Relaxed structures from a DFT study of the Σ9 (552)/(-1-12)[1-10] asymmetric tilt grain boundary in fcc Ir

They can include metastable forms and reference structures, such as a clean host or a free molecule. Learned potentials proposed many of the starting structures, and made any amorphous part.

One form of the boundary (Ir129), relaxed in r2SCAN:
129
Lattice="2.7188 0 0 0 19.9791 0.0027 -1.3594 -8.3625 34.3223" pbc="T T T"
Ir 1.359 9.99 0
Ir 0 4.051 0.344
Ir 1.359 18.127 0.486
Ir 0 12.207 0.763
Ir 1.359 6.287 1.111
Ir 0 0.366 1.302
Ir 1.359 14.436 1.471
Ir 0 8.518 1.854
Ir 1.359 2.558 2.186
Ir 0 16.648 2.271
Ir 1.359 10.716 2.611
Ir 0 4.824 2.935
Ir 1.359 18.877 3.13
Ir 0 12.952 3.32
Ir 1.359 7.062 3.691
Ir 0 1.088 4.069
Ir 1.359 15.128 4.076
Ir 0 9.272 4.48
Ir 1.359 3.346 4.736
Ir 0 17.307 4.842
Ir 1.359 11.545 5.191
Ir 0 5.669 5.558
Ir 1.359 -0.583 5.757
Ir 0 13.738 5.974
Ir 1.359 7.869 6.416
Ir 1.359 15.937 6.615
Ir 0 3.493 7.015
Ir 0 10.113 7.005
Ir 0 0.95 7.266
Ir 1.359 12.318 7.805
Ir 1.359 5.618 7.887
Ir 0 18.008 7.93
Ir 1.359 2.481 9.036
Ir 1.359 9.049 8.952
Ir 1.359 15.803 9.047
Ir 0 0.222 9.722
Ir 0 13.601 9.698
Ir 0 6.894 9.764
Ir 1.359 -1.942 10.431
Ir 1.359 11.336 10.414
Ir 1.359 4.696 10.481
Ir 0 9.144 11.25
Ir 0 2.491 11.312
Ir 0 15.792 11.317
Ir 1.359 0.248 12.059
Ir 1.359 6.927 12.101
Ir 1.359 13.566 12.063
Ir 0 -1.965 12.819
Ir 0 4.702 12.847
Ir 0 11.356 12.801
Ir 1.359 9.148 13.633
Ir 1.359 2.475 13.659
Ir 1.359 15.803 13.653
Ir 0 0.259 14.414
Ir 0 6.928 14.422
Ir 0 13.583 14.413
Ir 1.359 -1.957 15.19
Ir 1.359 4.7 15.192
Ir 1.359 11.362 15.165
Ir 0 2.478 16.005
Ir 0 9.145 15.98
Ir 0 15.799 15.989
Ir 1.359 0.255 16.782
Ir 1.359 6.921 16.778
Ir 1.359 13.58 16.772
Ir 0 4.7 17.545
Ir 0 11.366 17.541
Ir 0 -1.959 17.551
Ir 1.359 -4.177 18.334
Ir 1.359 2.477 18.344
Ir 1.359 9.144 18.318
Ir 0 6.921 19.131
Ir 0 13.578 19.133
Ir 0 0.26 19.159
Ir 1.359 -1.962 19.911
Ir 1.359 4.693 19.902
Ir 1.359 11.362 19.91
Ir 0 -4.181 20.671
Ir 0 2.473 20.691
Ir 0 9.146 20.664
Ir 1.359 0.265 21.523
Ir 1.359 6.919 21.477
Ir 1.359 13.587 21.504
Ir 0 4.694 22.222
Ir 0 -1.944 22.26
Ir 0 11.374 22.265
Ir 1.359 -4.171 23.007
Ir 1.359 9.13 23.011
Ir 1.359 2.478 23.074
Ir 0 6.926 23.842
Ir 0 0.285 23.91
Ir 0 13.563 23.893
Ir 1.359 -1.979 24.625
Ir 1.359 4.727 24.56
Ir 1.359 11.399 24.601
Ir 0 -4.182 25.277
Ir 0 9.14 25.287
Ir 0 2.572 25.371
Ir 1.359 -6.387 26.394
Ir 0 6.003 26.437
Ir 0 -0.697 26.518
Ir 1.359 10.671 27.058
Ir 1.359 1.508 27.318
Ir 1.359 8.128 27.308
Ir 0 -4.315 27.708
Ir 0 3.752 27.907
Ir 1.359 -2.117 28.349
Ir 0 12.205 28.566
Ir 1.359 5.953 28.765
Ir 0 0.076 29.132
Ir 1.359 -5.686 29.482
Ir 0 8.275 29.588
Ir 1.359 2.349 29.844
Ir 0 -3.507 30.247
Ir 1.359 10.533 30.254
Ir 0 4.559 30.632
Ir 1.359 -1.331 31.004
Ir 0 -7.256 31.194
Ir 1.359 6.797 31.388
Ir 0 0.905 31.712
Ir 1.359 -5.027 32.053
Ir 0 9.063 32.137
Ir 1.359 3.104 32.469
Ir 0 -2.814 32.852
Ir 1.359 11.256 33.022
Ir 0 5.334 33.213
Ir 1.359 -0.586 33.56
Ir 0 -6.506 33.838
Ir 1.359 7.571 33.98

One form of the boundary (Ir124), relaxed in r2SCAN:
124
Lattice="2.7188 0 0 0 19.9791 0.004 0 -7.8986 33.1526" pbc="T T T"
Ir 0 9.99 0
Ir 1.359 4.077 0.18
Ir 0 18.124 0.571
Ir 1.359 12.191 0.841
Ir 0 6.302 0.979
Ir 1.359 0.373 1.295
Ir 0 14.423 1.635
Ir 1.359 8.512 1.819
Ir 0 2.585 2.012
Ir 1.359 16.634 2.433
Ir 0 10.732 2.648
Ir 1.359 4.806 2.777
Ir 0 18.877 3.145
Ir 1.359 12.95 3.463
Ir 0 7.036 3.615
Ir 1.359 1.104 3.904
Ir 0 15.163 4.272
Ir 1.359 9.217 4.44
Ir 0 3.315 4.589
Ir 1.359 17.46 5.017
Ir 1.359 5.472 5.295
Ir 0 11.502 5.313
Ir 0 -0.307 5.806
Ir 1.359 13.719 6.191
Ir 1.359 1.928 6.439
Ir 0 9.267 6.746
Ir 0 15.977 6.808
Ir 0 6.65 7.123
Ir 1.359 -1.766 7.61
Ir 1.359 11.414 7.639
Ir 1.359 4.364 7.73
Ir 0 2.158 8.632
Ir 1.359 14.865 8.734
Ir 1.359 8.241 8.795
Ir 0 -0.519 9.497
Ir 0 12.69 9.529
Ir 0 5.952 9.609
Ir 1.359 10.483 10.237
Ir 1.359 17.176 10.187
Ir 1.359 3.748 10.385
Ir 0 14.957 11.029
Ir 0 1.546 11.146
Ir 0 8.278 11.084
Ir 1.359 -0.639 11.856
Ir 1.359 6.034 11.907
Ir 1.359 12.724 11.875
Ir 0 -2.846 12.605
Ir 0 10.491 12.609
Ir 0 3.82 12.707
Ir 1.359 8.271 13.435
Ir 1.359 14.93 13.43
Ir 1.359 1.599 13.475
Ir 0 -0.627 14.216
Ir 0 6.057 14.245
Ir 0 12.719 14.213
Ir 1.359 -2.843 14.978
Ir 1.359 3.819 15.029
Ir 1.359 10.494 14.969
Ir 0 1.593 15.82
Ir 0 8.271 15.782
Ir 0 14.925 15.802
Ir 1.359 -0.623 16.579
Ir 1.359 6.044 16.577
Ir 1.359 12.71 16.575
Ir 0 10.495 17.334
Ir 0 -2.838 17.352
Ir 0 3.816 17.372
Ir 1.359 8.268 18.125
Ir 1.359 1.594 18.185
Ir 1.359 14.93 18.176
Ir 0 -0.631 18.941
Ir 0 6.03 18.909
Ir 0 12.714 18.938
Ir 1.359 -2.843 19.724
Ir 1.359 3.816 19.719
Ir 1.359 10.488 19.679
Ir 0 8.267 20.447
Ir 0 1.596 20.545
Ir 0 14.934 20.549
Ir 1.359 6.053 21.247
Ir 1.359 -0.636 21.279
Ir 1.359 12.726 21.298
Ir 0 10.541 22.008
Ir 0 -2.87 22.125
Ir 0 3.809 22.07
Ir 1.359 8.339 22.769
Ir 1.359 1.604 22.917
Ir 1.359 -5.089 22.968
Ir 0 6.135 23.545
Ir 0 -0.603 23.625
Ir 0 12.606 23.657
Ir 1.359 -2.778 24.421
Ir 1.359 3.846 24.359
Ir 0 9.93 24.522
Ir 1.359 7.723 25.424
Ir 1.359 0.673 25.515
Ir 1.359 13.853 25.544
Ir 0 5.437 26.032
Ir 0 -3.89 26.346
Ir 0 2.82 26.408
Ir 1.359 10.16 26.715
Ir 1.359 -1.632 26.963
Ir 0 12.394 27.348
Ir 0 0.585 27.841
Ir 1.359 6.615 27.859
Ir 1.359 -5.373 28.137
Ir 0 8.772 28.565
Ir 1.359 2.871 28.714
Ir 0 -3.076 28.882
Ir 1.359 10.983 29.25
Ir 0 5.051 29.539
Ir 1.359 -0.863 29.691
Ir 0 -6.79 30.009
Ir 1.359 7.281 30.377
Ir 0 1.355 30.506
Ir 1.359 -4.547 30.721
Ir 0 9.502 31.142
Ir 1.359 3.575 31.335
Ir 0 -2.336 31.52
Ir 1.359 11.714 31.859
Ir 0 5.785 32.175
Ir 1.359 -0.104 32.313
Ir 0 -6.037 32.583
Ir 1.359 8.01 32.974

One form of the boundary (Ir128), relaxed in r2SCAN:
128
Lattice="2.7188 0 0 0 19.9791 0.0027 0 -7.0057 34.0354" pbc="T T T"
Ir 0.68 7.012 0.167
Ir 2.039 1.119 0.409
Ir 0.68 15.163 0.614
Ir 2.039 9.245 0.916
Ir 0.68 3.344 1.225
Ir 2.039 17.37 1.396
Ir 0.68 11.475 1.685
Ir 2.039 5.548 2.018
Ir 0.68 -0.371 2.202
Ir 2.039 13.682 2.463
Ir 0.68 7.773 2.753
Ir 2.039 1.863 3.04
Ir 0.68 15.888 3.23
Ir 2.039 10.009 3.498
Ir 0.68 4.043 3.856
Ir 2.039 18.114 3.979
Ir 0.68 12.207 4.298
Ir 2.039 6.316 4.635
Ir 0.68 0.383 4.812
Ir 2.039 14.401 5.085
Ir 0.68 8.552 5.315
Ir 0.68 16.622 5.785
Ir 2.039 4.115 6.188
Ir 2.039 10.768 6.165
Ir 2.039 -1.21 6.563
Ir 2.039 1.608 6.701
Ir 0.68 6.3 7.043
Ir 0.68 12.968 7.008
Ir 2.039 8.573 7.641
Ir 2.039 15.197 7.62
Ir 0.68 0.012 8.477
Ir 0.68 4.081 8.485
Ir 0.68 10.755 8.495
Ir 0.68 17.33 8.473
Ir 2.039 2.008 9.378
Ir 0.68 7.52 9.583
Ir 0.68 14.156 9.579
Ir 2.039 -1.314 10.387
Ir 2.039 5.383 10.392
Ir 2.039 11.998 10.39
Ir 0.68 9.785 11.068
Ir 0.68 16.431 11.083
Ir 0.68 3.211 11.251
Ir 2.039 0.916 11.874
Ir 2.039 7.608 11.896
Ir 2.039 14.243 11.886
Ir 0.68 -1.272 12.688
Ir 0.68 12.022 12.726
Ir 0.68 5.388 12.75
Ir 2.039 9.809 13.458
Ir 2.039 16.471 13.454
Ir 2.039 3.156 13.554
Ir 0.68 0.934 14.255
Ir 0.68 7.603 14.268
Ir 0.68 14.258 14.273
Ir 2.039 -1.286 15.059
Ir 2.039 5.392 15.081
Ir 2.039 12.048 15.059
Ir 0.68 9.83 15.81
Ir 0.68 16.477 15.819
Ir 0.68 3.154 15.879
Ir 2.039 0.929 16.605
Ir 2.039 7.606 16.612
Ir 2.039 14.267 16.625
Ir 0.68 -1.289 17.411
Ir 0.68 5.372 17.425
Ir 0.68 12.049 17.431
Ir 2.039 -3.499 18.218
Ir 2.039 3.148 18.227
Ir 2.039 9.824 18.157
Ir 0.68 0.93 18.977
Ir 0.68 7.586 18.955
Ir 0.68 14.264 18.977
Ir 2.039 -1.28 19.763
Ir 2.039 5.375 19.769
Ir 2.039 12.044 19.781
Ir 0.68 9.822 20.483
Ir 0.68 -3.493 20.582
Ir 0.68 3.169 20.578
Ir 2.039 0.956 21.31
Ir 2.039 7.59 21.286
Ir 2.039 14.25 21.349
Ir 0.68 5.37 22.141
Ir 0.68 -1.265 22.15
Ir 0.68 12.062 22.163
Ir 2.039 9.767 22.785
Ir 2.039 -3.453 22.954
Ir 2.039 3.193 22.968
Ir 0.68 0.98 23.646
Ir 0.68 7.595 23.645
Ir 0.68 14.292 23.65
Ir 2.039 -1.178 24.458
Ir 2.039 5.458 24.454
Ir 0.68 10.97 24.659
Ir 2.039 2.223 25.541
Ir 2.039 -4.352 25.563
Ir 2.039 8.897 25.551
Ir 2.039 12.966 25.56
Ir 0.68 -2.219 26.417
Ir 0.68 4.405 26.396
Ir 2.039 0.01 27.029
Ir 2.039 6.678 26.993
Ir 0.68 11.37 27.336
Ir 0.68 14.188 27.474
Ir 0.68 8.863 27.849
Ir 0.68 2.21 27.871
Ir 2.039 -3.644 28.252
Ir 2.039 4.426 28.721
Ir 0.68 -1.423 28.952
Ir 2.039 12.595 29.224
Ir 0.68 6.662 29.402
Ir 2.039 0.771 29.738
Ir 0.68 -5.137 30.058
Ir 2.039 8.935 30.18
Ir 0.68 2.969 30.538
Ir 2.039 -2.91 30.806
Ir 0.68 11.115 30.997
Ir 2.039 5.205 31.284
Ir 0.68 -0.704 31.574
Ir 2.039 13.349 31.834
Ir 0.68 7.43 32.018
Ir 2.039 1.503 32.352
Ir 0.68 -4.392 32.641
Ir 2.039 9.634 32.811
Ir 0.68 3.733 33.12
Ir 2.039 -2.185 33.422
Ir 0.68 11.859 33.628
Ir 2.039 5.966 33.87
